Relaxed surfaces of BaBiCs (P4/nmm)

Miller indices refer to the conventional cell with roughly a = 6.1 Å, c = 9.0 Å. A slab's termination, or an adsorbate's site, needn't be the most stable one. Unless it was free, the lattice is the bulk crystal's, which may come from another functional.

A (001) slab (4 Ba, 4 Bi and 4 Cs atoms), relaxed in r2SCAN:
12
Lattice="6.0668 0 0 0 6.0668 0 0 0 32.2391" pbc="T T F"
Cs 4.55 4.55 8.294
Bi 1.517 1.517 9.723
Ba 4.55 1.517 11.596
Ba 1.517 4.55 11.596
Bi 4.55 4.55 13.425
Cs 1.517 1.517 14.96
Cs 4.55 4.55 17.279
Bi 1.517 1.517 18.814
Ba 4.55 1.517 20.643
Ba 1.517 4.55 20.643
Bi 4.55 4.55 22.516
Cs 1.517 1.517 23.945

A (103) slab (10 Ba, 10 Bi and 10 Cs atoms), relaxed in r2SCAN:
30
Lattice="6.0668 0 0 0 20.3411 0 0 0 29.2154" pbc="T T F"
Cs 1.517 1.573 8.248
Ba 4.55 7.968 8.269
Bi 4.55 4.523 8.519
Bi 1.517 9.048 9.851
Ba 1.517 5.505 9.954
Cs 4.55 11.718 10.422
Cs 1.517 16.5 10.888
Bi 4.55 19.485 11.082
Ba 4.55 2.674 11.436
Ba 1.517 0.034 12.751
Cs 4.55 6.767 12.838
Bi 1.517 3.564 13.026
Cs 1.517 10.447 13.539
Bi 4.55 14.118 13.463
Ba 4.55 17.65 14.09
Ba 1.517 14.86 15.126
Cs 4.55 1.722 15.677
Bi 1.517 18.392 15.753
Bi 4.55 8.605 16.189
Cs 1.517 5.402 16.378
Ba 4.55 12.135 16.465
Ba 1.517 9.495 17.779
Bi 1.517 13.025 18.133
Cs 4.55 16.01 18.328
Cs 1.517 0.451 18.793
Ba 4.55 6.664 19.261
Bi 4.55 3.121 19.364
Bi 1.517 7.646 20.696
Ba 1.517 4.201 20.946
Cs 4.55 10.596 20.967

A (102) slab (8 Ba, 8 Bi and 8 Cs atoms), relaxed in r2SCAN:
24
Lattice="6.0668 0 0 0 15.1569 0 0 0 29.1053" pbc="T T F"
Ba 4.55 13.871 8.011
Bi 4.55 10.508 8.805
Cs 1.517 7.686 8.917
Bi 1.517 0.022 9.402
Cs 4.55 2.764 9.487
Ba 1.517 11.715 10.091
Ba 4.55 9.093 11.968
Bi 4.55 5.526 12.15
Cs 4.55 13.445 12.721
Cs 1.517 2.1 12.781
Bi 1.517 10.204 13.381
Ba 1.517 6.63 13.612
Ba 4.55 4.257 15.493
Bi 4.55 0.683 15.724
Cs 4.55 8.787 16.324
Cs 1.517 12.599 16.384
Bi 1.517 5.362 16.956
Ba 1.517 1.795 17.137
Ba 4.55 14.33 19.014
Cs 1.517 8.124 19.618
Bi 4.55 10.865 19.703
Cs 4.55 3.202 20.189
Bi 1.517 0.379 20.3
Ba 1.517 12.174 21.094

A (101) slab (6 Ba, 6 Bi and 6 Cs atoms), relaxed in r2SCAN:
18
Lattice="6.0668 0 0 0 10.9232 0 0 0 30.2743" pbc="T T F"
Cs 4.55 0.07 8.718
Ba 4.55 6.581 8.753
Bi 1.517 8.201 9.663
Bi 4.55 3.495 10.407
Ba 1.517 5 11.275
Cs 1.517 0.417 12.137
Cs 4.55 7.723 13.281
Ba 4.55 3.344 13.905
Bi 1.517 4.91 14.9
Bi 4.55 0.089 15.375
Ba 1.517 1.655 16.369
Cs 1.517 8.199 16.994
Cs 4.55 4.582 18.138
Ba 4.55 -0.001 18.999
Bi 1.517 1.504 19.867
Bi 4.55 7.721 20.611
Ba 1.517 9.341 21.521
Cs 1.517 4.929 21.557
